Relaxed structures: P63/mmc C(0001) on Im-3m W(111)

13 cells of C(0001) on 4 of W(111), with [2-750] along [10-1]; the film is strained by +0.9% and +0.9% in the plane and +0.3% along its normal. The learned potential PET-MAD placed the film on the substrate, for up to three pairs of terminations. DFT then relaxed up to 6 Å on each side of the interface, with the rest of the substrate held and the rest of the film rigid, and the same atoms of each slab alone.

The strained slab of P63/mmc C(0001) alone (C104), relaxed in r2SCAN+rVV10:
104
Lattice="8.9346 0 0 -4.4673 7.7376 0 0 0 24" pbc="T T F"
C 7.217 0.032 6.991
C 5.838 0.432 6.993
C 0.688 0.629 6.99
C 8.245 1.026 6.99
C 3.093 1.226 6.987
C 1.715 1.621 6.993
C 5.496 1.82 6.987
C 4.12 2.219 6.985
C -1.032 2.413 6.985
C 6.525 2.811 6.985
C 1.375 3.009 6.988
C -0.003 3.406 6.985
C 3.781 3.606 6.99
C 2.402 4.001 6.989
C 6.186 4.199 6.99
C 4.807 4.6 6.992
C -0.343 4.795 6.988
C -1.722 5.194 6.992
C 2.064 5.388 6.987
C 0.686 5.788 6.989
C 4.47 5.987 6.985
C 3.091 6.381 6.984
C -2.063 6.582 6.988
C -3.44 6.98 6.986
C 0.343 7.176 6.988
C -1.035 7.575 6.984
C 1.97 0.186 10.366
C 0.593 0.584 10.366
C 4.375 0.781 10.366
C 2.997 1.178 10.367
C 6.779 1.376 10.367
C 5.402 1.773 10.366
C 0.251 1.972 10.367
C -1.127 2.37 10.365
C 2.656 2.566 10.366
C 1.278 2.963 10.366
C 5.062 3.161 10.366
C 3.684 3.559 10.367
C -1.468 3.758 10.367
C 6.088 4.155 10.366
C 0.937 4.351 10.367
C -0.441 4.75 10.365
C 3.345 4.947 10.366
C 1.966 5.345 10.366
C -3.185 5.543 10.367
C 4.372 5.939 10.365
C -0.78 6.137 10.367
C -2.157 6.536 10.366
C 1.626 6.734 10.367
C 0.248 7.131 10.366
C 4.031 7.328 10.368
C 2.653 7.726 10.366
C 7.202 0.025 13.743
C 5.828 0.422 13.742
C 0.673 0.621 13.743
C 8.233 1.018 13.742
C 3.079 1.216 13.743
C 1.704 1.613 13.742
C 5.484 1.811 13.743
C 4.11 2.208 13.742
C -1.045 2.406 13.743
C 6.515 2.803 13.742
C 1.36 3.001 13.743
C -0.014 3.398 13.742
C 3.766 3.596 13.743
C 2.391 3.994 13.742
C 6.171 4.192 13.743
C 4.797 4.589 13.742
C -0.358 4.787 13.743
C -1.732 5.184 13.742
C 2.048 5.382 13.743
C 0.673 5.779 13.742
C 4.453 5.977 13.743
C 3.079 6.374 13.742
C -2.076 6.572 13.743
C -3.45 6.97 13.742
C 0.329 7.168 13.743
C -1.045 7.565 13.742
C 7.179 0.026 17.242
C 2.024 0.224 17.242
C 0.65 0.621 17.242
C 4.43 0.819 17.242
C 3.055 1.216 17.242
C 6.835 1.414 17.242
C 5.461 1.811 17.242
C 0.306 2.009 17.242
C -1.068 2.406 17.242
C 2.712 2.605 17.242
C 1.337 3.002 17.242
C 5.117 3.2 17.242
C 3.743 3.597 17.242
C -1.412 3.795 17.242
C 6.148 4.192 17.242
C 0.994 4.39 17.242
C -0.381 4.787 17.242
C 3.399 4.985 17.242
C 2.024 5.382 17.242
C -3.13 5.581 17.242
C 4.43 5.978 17.242
C -0.725 6.176 17.242
C -2.099 6.573 17.242
C 1.681 6.771 17.242
C 0.306 7.168 17.242
C 4.086 7.366 17.242
